Relaxed surfaces of ScSnO2 (R-3m)

Miller indices refer to the conventional cell with roughly a = 3.2 Å, c = 20.2 Å. A slab's termination, or an adsorbate's site, needn't be the most stable one. Unless it was free, the lattice is the bulk crystal's, which may come from another functional.

A (0001) slab with O added as an adsorbate (O17Sc8Sn8), relaxed in RPBE with the first 26 atoms held:
33
Lattice="3.2608 5.6479 0 -3.2608 5.6479 0 0 0 28.535" pbc="T T F"
Sn -0.661 1.305 6.606
Sn -0.661 6.953 6.606
O -1.503 2.609 8.233
O -1.503 8.256 8.233
O -0.102 5.707 8.317
O 3.158 5.707 8.317
Sc -0.052 3.742 9.294
Sc -0.052 9.39 9.294
Sc -1.667 6.535 9.594
Sc 1.594 6.535 9.594
O -1.661 4.584 10.282
O 1.6 4.584 10.282
O -0.027 1.878 10.508
O -0.027 7.525 10.508
Sn -0.02 1.928 12.839
Sn -0.02 7.576 12.839
Sn -1.659 4.701 13.027
Sn 1.601 4.701 13.027
O -1.652 4.752 15.358
O 1.609 4.752 15.358
O -0.019 2.046 15.584
O -0.019 7.693 15.584
Sc -0.012 0.095 16.273
Sc -0.012 5.742 16.273
Sc -1.627 2.887 16.573
Sc 1.634 2.887 16.573
O -0.01 3.954 17.434
O -1.669 6.529 17.508
O 1.593 6.622 17.523
O 0.098 9.652 17.588
Sn -1.954 5.053 19.182
Sn 1.221 6.595 19.623
O 2.982 5.899 20.171

A (0001) slab with CO added as an adsorbate (CO17Sc8Sn8), relaxed in RPBE with the first 26 atoms held:
34
Lattice="3.2608 5.6479 0 -3.2608 5.6479 0 0 0 28.535" pbc="T T F"
Sn -0.661 1.305 6.606
Sn -0.661 6.953 6.606
O -1.503 2.609 8.233
O -1.503 8.256 8.233
O -0.102 5.707 8.317
O 3.158 5.707 8.317
Sc -0.052 3.742 9.294
Sc -0.052 9.39 9.294
Sc -1.667 6.535 9.594
Sc 1.594 6.535 9.594
O -1.661 4.584 10.282
O 1.6 4.584 10.282
O -0.027 1.878 10.508
O -0.027 7.525 10.508
Sn -0.02 1.928 12.839
Sn -0.02 7.576 12.839
Sn -1.659 4.701 13.027
Sn 1.601 4.701 13.027
O -1.652 4.752 15.358
O 1.609 4.752 15.358
O -0.019 2.046 15.584
O -0.019 7.693 15.584
Sc -0.012 0.095 16.273
Sc -0.012 5.742 16.273
Sc -1.627 2.887 16.573
Sc 1.634 2.887 16.573
O -1.713 6.57 17.53
O 1.543 6.567 17.539
O 0.137 4.005 17.608
O 0.133 9.659 17.597
Sn 0.99 5.297 19.26
Sn -2.253 5.361 19.277
C -1.319 7.518 21.089
O -1.069 7.583 22.207

A (0001) slab with CO added as an adsorbate (CO17Sc8Sn8), relaxed in RPBE with the first 26 atoms held:
34
Lattice="3.2608 5.6479 0 -3.2608 5.6479 0 0 0 28.535" pbc="T T F"
Sn -0.661 1.305 6.606
Sn -0.661 6.953 6.606
O -1.503 2.609 8.233
O -1.503 8.256 8.233
O -0.102 5.707 8.317
O 3.158 5.707 8.317
Sc -0.052 3.742 9.294
Sc -0.052 9.39 9.294
Sc -1.667 6.535 9.594
Sc 1.594 6.535 9.594
O -1.661 4.584 10.282
O 1.6 4.584 10.282
O -0.027 1.878 10.508
O -0.027 7.525 10.508
Sn -0.02 1.928 12.839
Sn -0.02 7.576 12.839
Sn -1.659 4.701 13.027
Sn 1.601 4.701 13.027
O -1.652 4.752 15.358
O 1.609 4.752 15.358
O -0.019 2.046 15.584
O -0.019 7.693 15.584
Sc -0.012 0.095 16.273
Sc -0.012 5.742 16.273
Sc -1.627 2.887 16.573
Sc 1.634 2.887 16.573
O 1.591 6.591 17.347
O 0.035 3.962 17.579
O 0.032 9.591 17.563
O -1.78 6.677 17.77
C -2.281 6.516 19.032
Sn 0.344 4.224 19.673
Sn 0.345 9.999 19.683
O 0.81 1.862 19.777
